Relaxed point defects in BaCaO4 (P21/c)

Each is one defect in a periodic cell, named by the atoms that it adds and removes. Nearby atoms may have rearranged, and its site needn't be the most stable one. Unless it was free, the lattice is the bulk crystal's, which may come from another functional.

One interstitial Ba atom (Ba17Ca16O64, charge +2), relaxed in r2SCAN:
97
Lattice="0.1482 7.5233 -7.4065 0.1482 -7.5233 -7.4065 -12.5832 0 0.0244" pbc="T T T"
O -6.922 -0.338 -12.468
O -2.321 -0.889 -12.082
Ba -10.702 -0.895 -11.97
O -0.835 -0.865 -12.045
Ca -4.586 -0.464 -11.903
Ba -10.845 2.834 -11.88
O -7.941 -1.185 -11.763
O -6.799 2.711 -11.403
O -8.26 2.535 -11.167
O -4.188 -2.399 -10.593
O -4.176 1.346 -10.444
Ca -7.549 -3.068 -10.276
O -11.369 -2.787 -10.17
Ba -1.515 -2.763 -10.234
Ba -1.56 0.971 -10.164
O -9.878 -2.775 -10.136
Ca -7.498 0.656 -10.09
O -11.493 0.908 -10.07
O -10.002 0.932 -10.102
O -11.424 4.738 -10.105
O -9.935 4.755 -10.095
Ca -7.553 4.324 -9.975
O -5.248 -3.188 -9.897
O -5.084 4.248 -9.913
O -5.202 0.468 -9.8
O -7.066 -1.275 -8.678
O -6.917 -5.364 -8.603
Ca -4.423 5.9 -8.584
Ca -4.605 -4.93 -8.478
O -7.005 2.481 -8.483
Ba -10.764 -4.673 -8.361
O -2.34 -4.632 -8.436
O -0.858 -4.643 -8.383
Ca -4.708 -1.348 -8.352
O -2.379 -0.95 -8.362
O -7.82 -4.195 -8.289
O -0.888 -0.955 -8.321
Ba -10.737 -0.918 -8.276
Ca -4.704 2.366 -8.335
Ba -10.722 2.839 -8.268
O -2.407 2.917 -8.339
O -0.914 2.866 -8.319
Ba -10.79 6.6 -8.275
O -8.13 6.722 -8.062
O -8.063 -0.374 -7.998
O -8.094 3.294 -7.863
Ca -6.224 -7.448 -7.327
O -4.189 -6.697 -6.911
O -4.303 -3.188 -6.836
O -4.284 0.509 -6.829
O -4.397 4.424 -6.774
Ca -7.629 -2.078 -6.56
Ba -1.616 -6.539 -6.519
Ba -1.639 -2.806 -6.504
Ba -1.613 0.957 -6.511
Ba -1.621 4.734 -6.474
O -11.624 -6.542 -6.447
O -10.157 -6.516 -6.414
O -9.833 -2.972 -6.42
O -11.33 -2.867 -6.443
O -9.94 0.94 -6.392
O -11.435 0.956 -6.424
Ca -7.595 1.466 -6.418
O -11.489 4.714 -6.411
O -10.004 4.736 -6.364
Ca -7.725 5.047 -6.344
O -5.363 5.502 -6.33
Ba -7.955 -5.493 -6.151
O -5.406 -2.442 -6.15
O -5.248 1.423 -6.131
O -5.169 -6.065 -5.965
O -7.112 -0.407 -4.966
O -7.053 3.335 -4.923
O -2.427 -0.913 -4.673
O -0.934 -0.913 -4.669
Ca -4.776 -0.501 -4.686
O -2.464 2.838 -4.665
O -2.468 -4.685 -4.646
O -0.989 -4.672 -4.632
Ca -4.741 -4.253 -4.588
Ba -10.764 -0.969 -4.584
Ba -10.811 2.822 -4.579
O -0.974 2.846 -4.638
Ca -4.749 3.248 -4.645
O -8.055 -1.396 -4.33
O -8.101 2.507 -4.251
O -4.25 -2.411 -3.258
O -4.413 1.308 -3.066
Ca -7.716 0.545 -2.885
Ba -1.621 -2.797 -2.815
O -11.511 0.916 -2.778
Ba -1.686 0.964 -2.813
O -10.021 0.937 -2.718
O -5.369 0.367 -2.368
O -7.106 -1.343 -1.428
O -2.482 -0.932 -0.973
O -1.008 -0.93 -0.942

One interstitial Ca atom (Ba16Ca17O64, charge +2), loosely relaxed in r2SCAN:
97
Lattice="0.1482 7.5233 -7.4065 0.1482 -7.5233 -7.4065 -12.5832 0 0.0244" pbc="T T T"
O -4.243 0.572 -14.161
Ba -1.441 0.916 -13.868
O -11.298 0.919 -13.821
O -9.811 0.91 -13.79
O -6.922 -0.5 -12.317
O -2.318 -0.971 -12.051
Ba -10.635 -0.986 -11.976
O -0.826 -0.969 -12.021
Ca -4.611 -0.569 -12.02
Ba -10.603 2.822 -11.994
O -7.835 2.513 -11.812
O -7.937 -1.34 -11.608
O -4.205 1.322 -10.585
O -4.295 -2.524 -10.38
Ca -7.57 -3.288 -10.249
Ba -1.536 -2.836 -10.197
Ca -7.527 0.54 -10.162
O -11.313 0.949 -10.167
Ba -1.503 0.962 -10.215
O -11.362 -2.865 -10.146
O -9.87 -2.851 -10.105
O -9.821 0.951 -10.139
Ca -7.535 4.274 -10.106
O -11.352 4.665 -10.132
O -9.86 4.687 -10.128
O -5.214 0.479 -9.871
O -5.211 4.208 -9.857
O -5.217 -3.471 -9.648
O -6.958 -5.297 -8.771
O -7.045 2.361 -8.661
Ca -4.41 -5.538 -8.587
O -7.001 6.11 -8.606
O -6.983 -1.698 -8.474
O -2.335 -4.746 -8.356
Ca -4.621 -1.217 -8.363
O -2.331 -0.93 -8.396
O -0.843 -0.939 -8.367
Ca -4.7 2.385 -8.36
O -2.354 2.817 -8.39
O -0.86 2.813 -8.35
Ca -4.694 6.054 -8.364
Ba -10.749 -4.725 -8.277
O -0.855 -4.745 -8.333
Ba -10.696 -0.932 -8.316
Ba -10.68 2.815 -8.265
Ba -10.7 6.565 -8.268
O -8.096 -4.598 -8.08
O -7.904 -0.585 -8.028
O -8.02 3.247 -7.943
O -8.047 6.939 -7.932
Ca -6.149 -3.77 -7.385
O -4.23 0.579 -6.853
O -4.262 4.262 -6.847
O -4.199 -2.961 -6.67
Ba -1.541 -2.817 -6.497
O -11.388 0.916 -6.459
Ba -1.579 0.943 -6.517
Ba -1.601 4.692 -6.513
Ca -7.674 -6.328 -6.409
O -11.436 -2.796 -6.449
O -9.955 -2.795 -6.425
O -9.893 0.853 -6.424
Ca -7.594 1.457 -6.425
O -11.427 4.696 -6.44
O -9.933 4.692 -6.398
Ca -7.587 5.12 -6.424
O -5.32 -5.838 -6.325
Ca -7.883 -1.992 -6.196
O -5.284 1.399 -6.18
O -5.339 -2.189 -6.066
O -5.238 5.149 -6.129
O -7.067 -4.049 -5.126
O -7.069 3.3 -4.928
O -7.155 -0.386 -4.828
O -2.42 -4.692 -4.671
O -2.407 -0.954 -4.678
O -0.919 -0.945 -4.656
Ca -4.738 -0.493 -4.679
O -2.428 2.821 -4.654
Ca -4.75 3.238 -4.687
O -0.929 -4.676 -4.632
Ba -10.766 2.793 -4.592
O -0.936 2.843 -4.647
Ca -4.72 -4.258 -4.538
Ba -10.847 -0.932 -4.538
O -8.111 2.429 -4.285
O -8.162 -1.268 -4.116
O -4.273 1.262 -3.261
O -4.329 -2.441 -3.107
Ba -1.665 -2.808 -2.792
Ba -1.584 0.919 -2.836
Ca -7.7 0.482 -2.699
O -11.518 0.931 -2.715
O -10.031 0.942 -2.693
O -5.28 0.38 -2.551
O -2.544 -0.872 -0.956
O -1.049 -0.931 -0.923

One interstitial O atom (Ba16Ca16O65, charge -2), loosely relaxed in r2SCAN:
97
Lattice="0.1482 7.5233 -7.4065 0.1482 -7.5233 -7.4065 -12.5832 0 0.0244" pbc="T T T"
O -4.065 0.526 -14.267
O -9.785 0.655 -13.783
O -11.251 0.949 -13.829
O -6.945 -0.487 -12.315
O -2.251 -0.906 -12.1
Ca -4.627 -0.469 -12.1
O -0.759 -0.925 -12.049
Ba -10.626 -0.957 -11.941
O -7.955 -1.355 -11.623
O -7.868 2.324 -11.373
O -4.107 -2.32 -10.628
O -4.17 1.326 -10.538
Ca -7.476 -3.287 -10.206
Ba -1.52 -2.801 -10.193
O -11.368 0.952 -10.152
Ba -1.518 0.985 -10.235
O -11.336 -2.865 -10.099
O -9.841 -2.8 -10.109
Ca -7.52 0.438 -10.057
O -9.875 0.959 -10.102
Ca -7.466 4.221 -10.05
O -11.335 4.693 -10.142
O -9.84 4.731 -10.082
O -5.105 -3.226 -9.96
O -5.194 0.477 -9.848
O -5.129 4.217 -9.765
O -6.686 -5.196 -9.295
O -7.043 -1.466 -8.606
O -6.989 6.093 -8.611
O -6.998 2.322 -8.531
Ca -4.689 -5.179 -8.379
O -2.356 -4.688 -8.353
Ca -4.734 -1.407 -8.407
O -2.462 -0.854 -8.436
O -0.972 -0.892 -8.426
O -2.346 2.827 -8.359
Ca -4.66 6.113 -8.355
O -0.857 -4.652 -8.318
Ba -10.739 -0.897 -8.294
Ca -4.683 2.349 -8.34
Ba -10.671 2.842 -8.301
O -0.852 2.814 -8.329
O -0.831 6.563 -8.341
Ba -10.448 -4.685 -8.201
O -7.607 -4.635 -8.236
O -8.042 -0.598 -7.894
O -8.025 3.22 -7.904
O -4.371 -3.283 -6.923
O -4.254 0.519 -6.852
O -4.239 4.288 -6.811
Ba -1.538 -6.564 -6.52
Ba -1.787 -2.764 -6.504
Ba -1.569 0.903 -6.5
Ba -1.589 4.698 -6.499
O -10.654 -2.717 -6.432
Ca -7.583 -2.515 -6.374
O -12.001 -2.054 -6.435
O -9.953 0.956 -6.429
O -11.442 1.067 -6.444
Ca -7.593 1.354 -6.411
O -11.433 4.729 -6.446
O -9.94 4.688 -6.407
Ca -7.593 5.187 -6.411
Ca -7.668 -6.008 -6.276
O -8.929 -4.196 -6.342
O -5.251 -6.136 -6.187
O -5.258 5.176 -6.156
O -5.245 -2.368 -6.123
O -5.254 1.391 -6.14
O -7.077 3.304 -4.979
O -7.104 -0.491 -4.903
O -2.428 -4.697 -4.693
O -0.933 -4.651 -4.682
Ca -4.775 -0.506 -4.67
O -2.421 2.821 -4.673
Ca -4.773 3.265 -4.65
Ba -10.601 -4.657 -4.625
O -6.918 -4.418 -4.587
Ca -4.724 -4.29 -4.638
Ba -10.763 -0.914 -4.554
O -2.501 -0.868 -4.585
O -0.927 2.839 -4.638
O -1.014 -0.87 -4.546
Ba -10.77 2.832 -4.549
O -8.163 2.452 -4.397
O -8.085 -1.429 -4.249
O -4.286 -2.481 -3.127
O -4.325 1.345 -3.144
Ba -1.638 -2.809 -2.811
Ba -1.68 0.987 -2.766
Ca -7.62 0.423 -2.737
O -11.484 0.943 -2.711
O -9.985 0.966 -2.726
O -5.209 0.306 -2.517
O -2.472 -0.947 -0.954
Ba -10.82 -0.923 -0.886
O -8.134 -0.51 -0.553

One interstitial O atom (Ba16Ca16O65, charge -4), loosely relaxed in r2SCAN:
97
Lattice="0.1482 7.5233 -7.4065 0.1482 -7.5233 -7.4065 -12.5832 0 0.0244" pbc="T T T"
O -4.265 0.254 -14.299
O -9.801 0.953 -13.822
O -5.275 1.097 -13.605
O -6.974 -0.467 -12.266
Ca -4.601 -0.589 -12.095
Ba -10.668 -0.962 -12.01
O -2.296 -0.919 -12.023
O -0.809 -0.844 -12.031
Ba -10.64 2.805 -11.971
O -0.742 2.84 -12.006
O -7.98 2.442 -11.686
O -8.01 -1.371 -11.637
O -2.159 2.864 -11.555
O -4.145 -2.495 -10.563
O -4.136 1.275 -10.627
Ba -1.448 -2.764 -10.276
Ba -1.5 0.902 -10.158
Ca -7.485 -3.292 -10.094
O -11.348 -2.836 -10.13
O -9.856 -2.816 -10.119
Ca -7.437 0.519 -10.098
O -11.363 0.886 -10.147
O -9.871 0.989 -10.056
O -9.853 4.685 -10.125
O -5.055 0.294 -9.969
Ca -7.472 4.053 -9.924
O -5.133 4.234 -9.926
O -5.151 -3.32 -9.808
O -2.267 -4.69 -8.909
O -6.852 2.186 -8.786
O -7.077 -1.419 -8.715
O -7.015 -5.149 -8.589
O -6.997 6.118 -8.605
Ca -4.707 2.322 -8.491
Ca -4.679 6.06 -8.454
O -0.861 -4.689 -8.397
Ca -4.743 -1.373 -8.375
O -2.35 -0.973 -8.38
O -2.344 2.832 -8.362
O -0.855 2.826 -8.38
Ba -10.726 -4.724 -8.302
O -0.855 -1.01 -8.298
Ba -10.679 -0.944 -8.278
Ca -4.604 -5.189 -8.235
Ba -10.813 2.859 -8.248
Ba -10.671 6.438 -8.139
O -8.079 -4.299 -7.941
O -8.054 -0.578 -7.946
O -8.003 6.992 -7.911
O -8.363 3.56 -7.566
O -4.193 0.628 -6.896
O -4.257 4.215 -6.948
O -9.413 4.319 -6.745
O -4.621 -2.94 -6.636
Ca -7.545 1.545 -6.629
O -11.445 -6.561 -6.451
Ba -1.7 -6.57 -6.51
O -3.301 -4.834 -6.521
Ba -1.812 -2.922 -6.505
Ba -1.602 0.928 -6.534
Ba -1.589 4.749 -6.496
Ca -7.632 -6.123 -6.418
O -11.457 -2.808 -6.422
O -9.959 -2.849 -6.413
Ca -7.652 -2.358 -6.361
O -11.445 0.937 -6.438
O -9.946 0.925 -6.438
O -5.549 -1.803 -6.275
O -11.707 4.868 -6.256
Ca -7.423 5.242 -6.322
O -5.239 1.408 -6.154
O -5.17 5.045 -6.104
O -7.065 -4.267 -4.967
O -7.246 -0.296 -4.884
O -7.021 3.278 -4.855
Ca -4.644 -4.431 -4.817
O -0.912 -0.959 -4.722
O -2.411 -0.902 -4.696
Ca -4.844 -0.446 -4.658
O -2.406 2.795 -4.715
O -0.916 2.786 -4.656
Ba -10.738 2.944 -4.717
Ba -10.721 -0.921 -4.553
Ca -4.712 3.204 -4.64
O -8.102 -1.338 -4.201
O -8.118 2.487 -4.203
O -4.32 -2.406 -3.264
O -4.312 1.32 -3.127
Ba -1.595 0.898 -2.864
Ba -1.633 -2.73 -2.79
O -11.497 -2.808 -2.742
Ca -7.675 0.504 -2.701
O -11.479 0.906 -2.736
O -9.991 0.938 -2.675
O -5.346 0.456 -2.464
O -2.502 -0.919 -1.024
O -1.008 -0.896 -0.954

One interstitial O atom (Ba16Ca16O65, charge -1, atomic moments summing to 0.9 μB), relaxed in r2SCAN:
97
Lattice="0.1482 7.5233 -7.4065 0.1482 -7.5233 -7.4065 -12.5832 0 0.0244" pbc="T T T"
O -4.091 0.535 -14.268
O -9.793 0.733 -13.78
O -11.266 0.98 -13.821
O -6.954 -0.48 -12.322
O -2.266 -0.914 -12.095
Ca -4.636 -0.474 -12.096
Ba -10.624 -0.948 -11.965
O -0.773 -0.922 -12.045
Ba -10.588 2.847 -11.94
O -7.959 -1.351 -11.625
O -7.867 2.341 -11.436
O -4.13 -2.346 -10.603
O -4.181 1.336 -10.549
Ca -7.477 -3.289 -10.173
Ba -1.525 -2.807 -10.208
O -11.388 0.974 -10.168
Ba -1.544 0.962 -10.22
O -11.349 -2.852 -10.118
O -9.853 -2.792 -10.113
Ca -7.511 0.453 -10.071
O -9.892 0.962 -10.101
Ca -7.482 4.232 -10.077
O -11.359 4.714 -10.113
O -9.863 4.735 -10.07
O -5.121 -3.254 -9.927
O -5.189 0.472 -9.85
O -5.149 4.233 -9.801
O -6.772 -5.199 -9.077
O -7.036 -1.445 -8.608
O -7.021 2.332 -8.553
O -7.013 6.115 -8.613
Ca -4.655 -5.173 -8.397
O -2.333 -4.704 -8.377
O -0.837 -4.689 -8.355
Ca -4.717 -1.41 -8.39
O -2.386 -0.917 -8.39
O -0.895 -0.924 -8.359
Ca -4.708 2.363 -8.355
O -2.36 2.834 -8.374
Ca -4.688 6.129 -8.368
Ba -10.772 -0.851 -8.346
Ba -10.687 2.85 -8.26
O -0.866 2.81 -8.339
Ba -10.677 6.618 -8.269
Ba -10.558 -4.662 -8.234
O -7.731 -4.532 -8.143
O -8.063 -0.585 -7.923
O -8.042 3.224 -7.909
O -4.255 -3.253 -6.887
O -4.264 0.516 -6.86
O -4.252 4.292 -6.831
Ba -1.56 -6.575 -6.523
Ba -1.631 -2.81 -6.521
O -10.176 -2.425 -6.493
Ba -1.625 0.941 -6.504
Ba -1.608 4.711 -6.51
O -11.596 -2.73 -6.409
Ca -7.574 -2.469 -6.386
O -11.469 0.972 -6.424
O -9.975 0.957 -6.418
Ca -7.603 1.349 -6.414
O -11.441 4.731 -6.434
O -9.946 4.706 -6.402
Ca -7.592 5.176 -6.414
Ca -7.662 -6.042 -6.296
O -9.061 -4.143 -6.261
O -5.272 -6.119 -6.193
O -5.239 -2.387 -6.155
O -5.264 1.39 -6.154
O -5.264 5.175 -6.159
O -7.09 3.288 -4.954
O -7.101 -0.513 -4.919
O -2.422 -4.695 -4.681
O -6.962 -4.36 -4.694
Ca -4.727 -4.278 -4.656
O -2.439 -0.928 -4.652
Ca -4.769 -0.518 -4.681
O -2.425 2.836 -4.668
O -0.931 2.844 -4.651
Ca -4.779 3.27 -4.664
O -0.93 -4.681 -4.644
O -0.947 -0.915 -4.642
Ba -10.767 2.827 -4.561
Ba -10.787 -0.895 -4.517
O -8.146 2.419 -4.337
O -8.111 -1.399 -4.241
O -4.305 1.339 -3.177
O -4.303 -2.453 -3.146
Ba -1.664 -2.805 -2.802
Ba -1.666 0.961 -2.797
Ca -7.622 0.453 -2.738
O -11.501 0.972 -2.702
O -10.003 0.969 -2.708
O -5.243 0.365 -2.525
O -2.49 -0.934 -0.965
O -0.996 -0.953 -0.943
O -8.151 -0.495 -0.537

One interstitial O atom (Ba16Ca16O65, charge -3, atomic moments summing to 0.9 μB), loosely relaxed in r2SCAN:
97
Lattice="0.1482 7.5233 -7.4065 0.1482 -7.5233 -7.4065 -12.5832 0 0.0244" pbc="T T T"
O -4.248 0.303 -14.285
Ba -1.432 0.847 -13.94
O -9.789 0.933 -13.819
O -5.197 1.222 -13.588
O -6.949 -0.446 -12.27
Ca -4.6 -0.566 -12.09
Ba -10.643 -0.971 -12.003
O -2.298 -0.92 -12.034
O -0.81 -0.868 -11.994
Ba -10.619 2.812 -11.977
O -2.226 2.829 -11.782
O -7.966 2.448 -11.677
O -7.979 -1.348 -11.637
O -4.159 1.312 -10.636
O -4.155 -2.503 -10.545
Ba -1.471 -2.788 -10.265
O -11.374 0.897 -10.168
Ba -1.534 0.938 -10.172
O -11.37 4.697 -10.159
Ca -7.49 -3.282 -10.097
O -11.347 -2.837 -10.121
O -9.854 -2.812 -10.12
Ca -7.433 0.525 -10.086
O -9.882 0.999 -10.06
O -9.873 4.678 -10.132
O -5.037 0.306 -9.956
Ca -7.501 4.06 -9.893
O -5.146 4.223 -9.941
O -5.158 -3.329 -9.789
O -6.867 2.194 -8.769
O -2.248 -4.681 -8.713
O -7.061 -1.413 -8.681
O -7.038 -5.161 -8.592
O -7.001 6.118 -8.609
Ca -4.723 2.313 -8.471
O -0.809 -4.706 -8.4
Ca -4.737 -1.384 -8.355
O -2.35 -0.962 -8.391
O -2.361 2.824 -8.384
O -0.871 2.818 -8.377
Ca -4.693 6.059 -8.433
Ca -4.691 -5.228 -8.295
Ba -10.693 -4.725 -8.306
O -0.854 -0.974 -8.333
Ba -10.678 -0.935 -8.282
Ba -10.835 2.858 -8.247
Ba -10.663 6.431 -8.153
O -8.065 -4.288 -7.926
O -8.053 -0.565 -7.941
O -7.998 6.995 -7.907
O -8.376 3.567 -7.561
O -4.22 0.591 -6.88
O -4.267 4.21 -6.939
O -3.141 -4.822 -6.704
O -9.428 4.327 -6.74
O -4.51 -2.982 -6.646
Ca -7.562 1.551 -6.615
O -11.429 -6.568 -6.452
Ba -1.671 -2.832 -6.511
Ba -1.619 0.944 -6.53
Ba -1.597 4.717 -6.502
Ca -7.617 -6.129 -6.405
O -11.46 -2.805 -6.43
O -9.966 -2.828 -6.415
Ca -7.664 -2.331 -6.354
O -11.457 0.934 -6.438
O -9.959 0.925 -6.434
O -11.713 4.877 -6.257
Ca -7.432 5.243 -6.318
O -5.495 -1.943 -6.208
O -5.253 1.396 -6.146
O -5.17 5.074 -6.117
O -7.068 -4.256 -4.975
O -7.225 -0.332 -4.899
O -7.032 3.282 -4.856
Ca -4.725 -4.338 -4.755
O -0.917 -4.705 -4.65
O -2.42 -0.905 -4.69
O -0.92 -0.936 -4.68
Ca -4.847 -0.446 -4.66
O -2.425 2.797 -4.676
O -0.933 2.787 -4.656
Ba -10.742 2.935 -4.703
Ca -4.734 3.215 -4.654
Ba -10.735 -0.921 -4.551
O -8.116 -1.335 -4.201
O -8.12 2.479 -4.204
O -4.325 -2.405 -3.254
O -4.319 1.327 -3.109
Ba -1.665 -2.784 -2.806
Ba -1.62 0.912 -2.846
Ca -7.692 0.496 -2.714
O -11.489 0.906 -2.724
O -10 0.931 -2.684
O -5.357 0.454 -2.458
O -2.512 -0.944 -1.028
O -1.016 -0.947 -0.998

Ba in place of one O atom (Ba17Ca16O63, charge +2), loosely relaxed in r2SCAN:
96
Lattice="0.1482 7.5233 -7.4065 0.1482 -7.5233 -7.4065 -12.5832 0 0.0244" pbc="T T T"
Ba -2.721 0.958 -13.759
Ba -12.206 0.875 -13.59
O -5.12 1.166 -13.175
O -7.297 -0.823 -12.688
O -1.058 -0.724 -12.217
O -0.942 2.591 -12.172
O -2.49 -1.096 -12.006
Ba -9.826 -0.982 -11.988
O -2.377 2.918 -11.925
Ca -5.063 -0.729 -11.765
O -7.514 2.205 -11.482
O -7.313 -1.131 -11.226
O -11.253 0.91 -10.593
O -4.086 -2.483 -10.494
O -4.237 1.309 -10.524
Ba -1.435 -2.82 -10.196
O -11.247 -2.75 -10.246
Ba -1.619 0.904 -10.159
Ca -7.489 -3.252 -10.12
O -9.766 -2.816 -10.11
O -9.832 0.972 -10.107
Ca -7.436 4.27 -10.137
O -9.772 4.734 -10.108
O -5.25 -3.198 -9.919
O -5.141 4.219 -9.861
O -5.159 0.447 -9.717
Ca -7.462 0.687 -9.749
O -6.957 6.05 -8.759
O -7.093 -5.167 -8.738
Ca -4.783 -5.028 -8.661
O -7.031 -1.318 -8.521
O -2.361 -4.74 -8.377
Ba -10.441 -4.636 -8.391
O -6.857 2.53 -8.414
O -2.318 2.838 -8.354
Ca -4.691 6.102 -8.437
Ca -4.666 -1.408 -8.287
O -2.328 -1.016 -8.333
O -0.839 -0.97 -8.305
Ba -10.745 -0.891 -8.345
Ca -4.604 2.365 -8.322
Ba -10.786 2.807 -8.349
O -0.836 2.784 -8.349
O -8.181 3.103 -8.084
O -0.893 6.765 -8.105
O -0.934 -5.026 -8.016
O -7.898 -4.216 -7.916
O -8.074 -0.478 -7.832
O -5.231 -6.819 -7.199
O -4.3 -3.395 -6.872
O -4.21 4.292 -6.865
O -4.213 0.506 -6.812
Ca -7.466 4.908 -6.735
Ca -7.492 -6.263 -6.555
O -9.922 -6.494 -6.485
O -11.396 -2.977 -6.468
Ba -1.602 -2.875 -6.465
O -9.926 -2.714 -6.534
Ba -1.592 0.92 -6.459
O -11.461 0.974 -6.463
O -9.968 0.969 -6.468
O -9.888 4.635 -6.519
Ba -1.579 4.7 -6.477
Ca -7.561 -2.325 -6.427
O -11.34 4.994 -6.374
Ca -7.58 1.381 -6.342
O -5.211 -2.42 -6.167
O -5.232 1.387 -6.152
O -5.203 5.204 -6.208
O -7.096 3.349 -4.974
O -7.266 -4.164 -4.924
O -7.047 -0.493 -4.919
Ca -4.711 -0.509 -4.68
Ca -4.722 3.273 -4.737
Ba -10.128 -4.581 -4.591
Ca -4.91 -4.247 -4.61
O -2.38 -0.965 -4.622
O -0.89 -0.959 -4.623
Ba -10.778 -0.927 -4.648
Ba -10.764 2.846 -4.637
O -2.369 2.842 -4.626
O -0.877 2.836 -4.622
O -8.105 -1.338 -4.263
O -8.076 2.448 -4.272
O -4.295 -2.425 -3.157
O -4.28 1.386 -3.234
O -11.403 -2.881 -2.856
Ba -1.63 -2.797 -2.766
Ca -7.62 0.489 -2.786
O -9.975 0.947 -2.811
Ba -1.626 0.941 -2.768
O -11.463 0.944 -2.69
O -5.263 0.495 -2.528
Ba -10.636 -0.993 -1.008
O -2.519 -0.902 -0.908
O -8.097 -0.619 -0.649

Ba in place of one O atom (Ba17Ca16O63, charge -2, atomic moments summing to 1.8 μB), relaxed in r2SCAN:
96
Lattice="0.1482 7.5233 -7.4065 0.1482 -7.5233 -7.4065 -12.5832 0 0.0244" pbc="T T T"
O -11.533 0.83 -13.924
O -9.358 1.202 -13.534
O -7.041 -0.527 -12.427
Ca -4.701 -0.325 -12.25
O -2.335 -0.999 -12.072
Ba -10.594 -0.907 -12.054
O -0.836 -0.935 -12.074
O -2.426 2.747 -12.082
O -0.948 2.777 -12.065
Ba -11.021 2.677 -12.02
O -7.968 -1.413 -11.64
O -6.916 2.605 -10.772
O -4.16 1.275 -10.553
O -4.17 -2.437 -10.535
Ca -7.477 0.535 -10.31
Ba -1.491 -2.843 -10.226
Ba -1.574 0.868 -10.205
O -9.926 0.968 -10.167
O -10.082 4.443 -10.155
Ba -1.579 4.658 -10.222
Ca -7.513 -3.281 -10.082
O -11.36 -2.861 -10.132
O -9.867 -2.863 -10.108
O -11.42 0.847 -10.117
O -11.568 4.505 -10.005
O -5.174 0.407 -9.886
O -5.177 -3.295 -9.811
O -5.043 4.407 -9.83
Ca -7.526 4.525 -9.74
O -7.018 -5.374 -8.952
O -7.092 -1.293 -8.612
Ca -4.743 2.46 -8.567
Ca -4.715 -1.401 -8.454
O -2.414 -4.684 -8.422
O -2.335 -1.017 -8.405
O -0.906 2.748 -8.354
O -2.4 2.773 -8.393
O -0.857 6.514 -8.39
Ca -4.776 -5.178 -8.271
O -0.919 -4.713 -8.332
Ba -10.648 -0.979 -8.298
O -0.841 -0.998 -8.341
Ca -4.643 6.192 -8.346
Ba -10.812 6.491 -8.269
Ba -10.704 -4.855 -8.249
O -7.984 -4.552 -8.155
Ba -10.686 2.722 -8.212
O -7.914 -0.121 -8.115
O -8.215 6.227 -8.093
O -8.177 3.21 -7.883
O -6.712 3.462 -7.789
Ca -7.482 -6.825 -7.146
O -4.272 -7.038 -6.953
O -4.296 0.304 -6.881
O -4.409 -3.111 -6.769
O -4.242 4.412 -6.774
Ba -1.719 -6.64 -6.559
O -11.552 -2.86 -6.521
Ba -1.729 -2.852 -6.511
Ba -1.722 0.898 -6.523
Ba -1.621 4.664 -6.51
O -10.057 -2.931 -6.449
O -11.421 0.817 -6.395
Ca -7.275 1.695 -6.432
O -4.76 1.658 -6.445
O -11.536 4.654 -6.366
O -10.044 4.659 -6.367
Ca -7.506 -1.387 -6.262
O -9.911 0.771 -6.316
Ca -7.602 4.948 -6.24
O -5.281 5.267 -6.12
O -5.816 -5.755 -6.035
O -5.573 -2.577 -5.986
Ba -7.933 -4.245 -5.489
O -6.698 0.159 -5.116
O -2.396 -0.955 -4.667
O -0.905 -0.973 -4.666
Ca -4.702 -0.488 -4.66
O -2.378 2.806 -4.656
O -0.891 2.788 -4.651
O -6.97 3.303 -4.748
Ca -4.687 3.28 -4.648
Ca -4.889 -4.308 -4.455
Ba -10.74 -1.148 -4.502
Ba -10.792 2.739 -4.549
O -8.204 2.579 -4.354
O -8.264 -1.918 -4.228
O -4.226 -2.308 -3.216
Ca -7.624 0.438 -3.203
O -4.262 1.355 -3.213
O -11.488 0.824 -2.759
Ba -1.682 0.924 -2.807
O -9.99 0.813 -2.666
O -5.273 0.513 -2.49
O -7.065 -0.9 -1.301
O -2.485 -1.017 -1.015
